Relaxed structures from a DFT study of CH2CCHCCH adsorbed on Al/Rh-terminated RhAl(110)

They can include metastable forms and reference structures, such as a clean host or a free molecule. Learned potentials proposed many of the starting structures, and made any amorphous part.

A slab (Al32C5H4Rh32), relaxed in rev-vdW-DF2 with the first 32 atoms held:
73
Lattice="10.3569 0 0 -3.4523 9.7646 0 0 0 22.5" pbc="T T F"
Rh 0.863 1.221 6
Al 3.452 1.221 6
Rh 6.042 1.221 6
Al 8.631 1.221 6
Al 0 3.662 6
Rh 2.589 3.662 6
Al 5.178 3.662 6
Rh 7.768 3.662 6
Rh -0.863 6.103 6
Al 1.726 6.103 6
Rh 4.315 6.103 6
Al 6.905 6.103 6
Al -1.726 8.544 6
Rh 0.863 8.544 6
Al 3.452 8.544 6
Rh 6.042 8.544 6
Al 0 0 8.114
Rh 2.589 0 8.114
Al 5.178 0 8.114
Rh 7.768 0 8.114
Rh -0.863 2.441 8.114
Al 1.726 2.441 8.114
Rh 4.315 2.441 8.114
Al 6.905 2.441 8.114
Al -1.726 4.882 8.114
Rh 0.863 4.882 8.114
Al 3.452 4.882 8.114
Rh 6.042 4.882 8.114
Rh -2.589 7.324 8.114
Al 0 7.324 8.114
Rh 2.589 7.324 8.114
Al 5.179 7.324 8.114
Rh 0.871 1.208 10.192
Al 3.455 1.215 10.23
Rh 6.029 1.231 10.199
Al 8.632 1.226 10.228
Al -0.016 3.655 10.229
Rh 2.605 3.656 10.176
Al 5.19 3.675 10.226
Rh 7.763 3.664 10.18
Rh -0.862 6.124 10.21
Rh 4.303 6.114 10.191
Al 6.907 6.1 10.245
Rh 6.048 8.538 10.184
Al 1.719 6.103 10.254
Al -1.724 8.545 10.264
Rh 0.872 8.531 10.255
Al 3.464 8.537 10.252
Rh 7.812 0.015 12.233
Rh 9.461 2.432 12.248
Rh 0.853 4.831 12.203
Rh 6.038 4.857 12.243
Rh 2.572 0.121 12.329
Rh 4.286 2.392 12.315
Rh 7.749 7.326 12.26
Al 1.636 2.482 12.412
Al 3.482 4.803 12.397
Al 8.623 4.86 12.426
Rh 2.658 7.191 12.352
Al 5.188 7.31 12.421
Al 1.86 9.697 12.37
Al 0.003 0.019 12.457
Al 6.892 2.434 12.469
Al -0.087 7.314 12.57
C 3.772 0.216 14.008
C 3.3 1.512 13.959
C 1.241 7.7 14.054
C 1.243 9.092 14.512
H 1.957 5.739 14.639
C 2.205 6.8 14.552
H 2.739 1.958 14.792
H 2.978 7.15 15.248
H 1.91 9.399 15.331

A slab (Al32C5H4Rh32), relaxed in rev-vdW-DF2 with the first 32 atoms held:
73
Lattice="10.3569 0 0 -3.4523 9.7646 0 0 0 22.5" pbc="T T F"
Rh 0.863 1.221 6
Al 3.452 1.221 6
Rh 6.042 1.221 6
Al 8.631 1.221 6
Al 0 3.662 6
Rh 2.589 3.662 6
Al 5.178 3.662 6
Rh 7.768 3.662 6
Rh -0.863 6.103 6
Al 1.726 6.103 6
Rh 4.315 6.103 6
Al 6.905 6.103 6
Al -1.726 8.544 6
Rh 0.863 8.544 6
Al 3.452 8.544 6
Rh 6.042 8.544 6
Al 0 0 8.114
Rh 2.589 0 8.114
Al 5.178 0 8.114
Rh 7.768 0 8.114
Rh -0.863 2.441 8.114
Al 1.726 2.441 8.114
Rh 4.315 2.441 8.114
Al 6.905 2.441 8.114
Al -1.726 4.882 8.114
Rh 0.863 4.882 8.114
Al 3.452 4.882 8.114
Rh 6.042 4.882 8.114
Rh -2.589 7.324 8.114
Al 0 7.324 8.114
Rh 2.589 7.324 8.114
Al 5.179 7.324 8.114
Rh 0.88 1.208 10.218
Rh 6.034 1.224 10.179
Al 8.622 1.221 10.242
Al 5.171 3.649 10.247
Rh 2.543 3.677 10.236
Rh 7.759 3.662 10.179
Rh -0.849 6.087 10.223
Al 1.747 6.1 10.241
Rh 4.323 6.089 10.176
Al 6.892 6.091 10.241
Rh 6.06 8.527 10.2
Al -1.727 8.551 10.21
Rh 0.853 8.573 10.197
Al 3.469 8.557 10.223
Al 3.452 1.23 10.267
Al -0.01 3.654 10.264
Rh 7.761 0.003 12.245
Rh 2.665 7.342 12.217
Rh 4.308 2.429 12.265
Rh 9.48 2.44 12.252
Rh 6.036 4.868 12.259
Al 0.159 7.312 12.264
Rh -2.559 7.385 12.286
Al 1.73 2.398 12.425
Al 3.486 4.87 12.394
Al 8.58 4.861 12.366
Al 5.205 7.338 12.436
Rh -0.903 9.647 12.366
Al 5.204 0.015 12.452
Al 10.267 0.048 12.453
Al 6.896 2.416 12.465
Rh 0.845 4.923 12.458
C -1.232 7.762 13.864
C -2.114 8.808 13.949
C 0.281 5.854 14.226
C 1.183 4.846 14.625
C -0.436 6.904 14.721
H -2.603 9.175 14.86
H 2.189 5.122 14.959
H 0.785 3.94 15.093
H -0.347 7.161 15.784

A slab (Al32C5H4Rh32), relaxed in rev-vdW-DF2 with the first 32 atoms held:
73
Lattice="10.3569 0 0 -3.4523 9.7646 0 0 0 22.5" pbc="T T F"
Rh 0.863 1.221 6
Al 3.452 1.221 6
Rh 6.042 1.221 6
Al 8.631 1.221 6
Al 0 3.662 6
Rh 2.589 3.662 6
Al 5.178 3.662 6
Rh 7.768 3.662 6
Rh -0.863 6.103 6
Al 1.726 6.103 6
Rh 4.315 6.103 6
Al 6.905 6.103 6
Al -1.726 8.544 6
Rh 0.863 8.544 6
Al 3.452 8.544 6
Rh 6.042 8.544 6
Al 0 0 8.114
Rh 2.589 0 8.114
Al 5.178 0 8.114
Rh 7.768 0 8.114
Rh -0.863 2.441 8.114
Al 1.726 2.441 8.114
Rh 4.315 2.441 8.114
Al 6.905 2.441 8.114
Al -1.726 4.882 8.114
Rh 0.863 4.882 8.114
Al 3.452 4.882 8.114
Rh 6.042 4.882 8.114
Rh -2.589 7.324 8.114
Al 0 7.324 8.114
Rh 2.589 7.324 8.114
Al 5.179 7.324 8.114
Rh 0.83 1.225 10.196
Al 3.435 1.223 10.228
Rh 6.038 1.216 10.182
Rh 2.573 3.674 10.174
Al 5.169 3.667 10.218
Rh 7.799 3.653 10.186
Rh -0.847 6.096 10.183
Rh 4.304 6.138 10.216
Al 6.912 6.103 10.231
Al -1.722 8.54 10.22
Rh 0.885 8.524 10.188
Rh 6.012 8.558 10.25
Al 8.626 1.23 10.252
Al 0.004 3.67 10.262
Al 1.725 6.106 10.274
Al 3.448 8.539 10.283
Rh 2.557 0.01 12.218
Rh 4.264 2.469 12.235
Rh 6.031 4.864 12.208
Rh -2.549 7.318 12.223
Rh 7.594 0.154 12.332
Rh 9.402 2.453 12.345
Rh 0.859 4.877 12.279
Al 5.051 0.057 12.403
Al 1.693 2.433 12.402
Al 6.808 2.515 12.408
Al 3.447 4.899 12.367
Al 8.616 4.888 12.45
Rh 2.503 7.386 12.382
Al -3.414 9.717 12.445
Al -0.01 7.34 12.453
Al 5.323 7.225 12.56
C 8.842 0.329 14.043
C 9.645 1.399 14.131
C 4.183 7.892 14.057
C 3.086 7.112 14.521
C 4.334 9.266 14.473
H 3.252 6.048 14.719
H -0.098 1.64 15.007
H 2.352 7.561 15.204
H 3.647 9.679 15.228

A slab (Al32C5H4Rh32), relaxed in rev-vdW-DF2 with the first 32 atoms held:
73
Lattice="10.3569 0 0 -3.4523 9.7646 0 0 0 22.5" pbc="T T F"
Rh 0.863 1.221 6
Al 3.452 1.221 6
Rh 6.042 1.221 6
Al 8.631 1.221 6
Al 0 3.662 6
Rh 2.589 3.662 6
Al 5.178 3.662 6
Rh 7.768 3.662 6
Rh -0.863 6.103 6
Al 1.726 6.103 6
Rh 4.315 6.103 6
Al 6.905 6.103 6
Al -1.726 8.544 6
Rh 0.863 8.544 6
Al 3.452 8.544 6
Rh 6.042 8.544 6
Al 0 0 8.114
Rh 2.589 0 8.114
Al 5.178 0 8.114
Rh 7.768 0 8.114
Rh -0.863 2.441 8.114
Al 1.726 2.441 8.114
Rh 4.315 2.441 8.114
Al 6.905 2.441 8.114
Al -1.726 4.882 8.114
Rh 0.863 4.882 8.114
Al 3.452 4.882 8.114
Rh 6.042 4.882 8.114
Rh -2.589 7.324 8.114
Al 0 7.324 8.114
Rh 2.589 7.324 8.114
Al 5.179 7.324 8.114
Rh 0.854 1.233 10.183
Al 3.444 1.226 10.249
Rh 6.054 1.216 10.193
Al 8.648 1.244 10.224
Al 0.01 3.675 10.247
Rh 2.61 3.651 10.213
Al 5.178 3.662 10.239
Rh 7.773 3.666 10.183
Rh -0.857 6.101 10.193
Rh 4.305 6.116 10.213
Al 6.907 6.114 10.243
Al -1.745 8.541 10.228
Rh 0.86 8.519 10.186
Al 3.44 8.528 10.238
Rh 6.002 8.558 10.229
Al 1.726 6.097 10.257
Rh -0.861 2.463 12.248
Rh 6.046 4.875 12.229
Rh -2.576 7.332 12.247
Rh -0.928 9.759 12.227
Rh 7.728 0.04 12.268
Rh 4.309 2.465 12.322
Rh 0.874 4.902 12.264
Al 1.565 9.737 12.311
Al 1.717 2.449 12.434
Al 6.911 2.498 12.393
Al -1.716 4.907 12.432
Al 3.438 4.914 12.388
Rh 2.625 7.436 12.366
Al 6.883 9.75 12.424
Al 0.009 7.331 12.486
Al 5.269 7.265 12.628
C 6.465 0.615 13.812
C 5.404 1.486 13.907
C 3.698 7.982 14.143
C 3.868 9.415 14.415
H 4.441 6.045 14.806
C 4.586 7.126 14.806
H 4.925 1.593 14.89
H 4.582 9.729 15.191
H 5.249 7.509 15.593

A slab (Al32C5H4Rh32), relaxed in rev-vdW-DF2 with the first 32 atoms held:
73
Lattice="10.3569 0 0 -3.4523 9.7646 0 0 0 22.5" pbc="T T F"
Rh 0.863 1.221 6
Al 3.452 1.221 6
Rh 6.042 1.221 6
Al 8.631 1.221 6
Al 0 3.662 6
Rh 2.589 3.662 6
Al 5.178 3.662 6
Rh 7.768 3.662 6
Rh -0.863 6.103 6
Al 1.726 6.103 6
Rh 4.315 6.103 6
Al 6.905 6.103 6
Al -1.726 8.544 6
Rh 0.863 8.544 6
Al 3.452 8.544 6
Rh 6.042 8.544 6
Al 0 0 8.114
Rh 2.589 0 8.114
Al 5.178 0 8.114
Rh 7.768 0 8.114
Rh -0.863 2.441 8.114
Al 1.726 2.441 8.114
Rh 4.315 2.441 8.114
Al 6.905 2.441 8.114
Al -1.726 4.882 8.114
Rh 0.863 4.882 8.114
Al 3.452 4.882 8.114
Rh 6.042 4.882 8.114
Rh -2.589 7.324 8.114
Al 0 7.324 8.114
Rh 2.589 7.324 8.114
Al 5.179 7.324 8.114
Rh 0.866 1.227 10.183
Al 3.462 1.225 10.244
Rh 6.069 1.187 10.229
Al 8.648 1.244 10.225
Al 5.181 3.642 10.229
Al 0.009 3.675 10.247
Rh 2.585 3.666 10.193
Rh 7.782 3.656 10.184
Rh -0.88 6.118 10.213
Rh 4.293 6.091 10.186
Al 6.913 6.096 10.249
Al -1.726 8.543 10.239
Rh 0.879 8.538 10.213
Al 3.442 8.527 10.239
Rh 6.034 8.553 10.192
Al 1.721 6.1 10.257
Rh 2.582 0.001 12.23
Rh -0.842 2.45 12.248
Rh 4.32 2.454 12.248
Rh 6.058 4.817 12.227
Rh 0.878 4.898 12.264
Al 5.207 7.162 12.31
Rh -2.565 7.324 12.322
Rh 4.367 9.739 12.269
Al 0.052 0.024 12.393
Al 6.899 2.414 12.426
Al 1.747 2.457 12.432
Al -1.715 4.875 12.434
Al 0.035 7.319 12.389
Rh 2.685 7.392 12.364
Al 3.457 4.891 12.485
Al 5.095 0.062 12.629
C 5.329 8.739 13.813
C 6.504 8.028 13.907
C 2.839 8.58 14.146
C 4.133 9.221 14.417
H 0.763 8.634 14.808
C 1.738 9.123 14.816
H 6.765 7.614 14.891
H 7.643 0.231 15.193
H 5.33 0.108 15.606
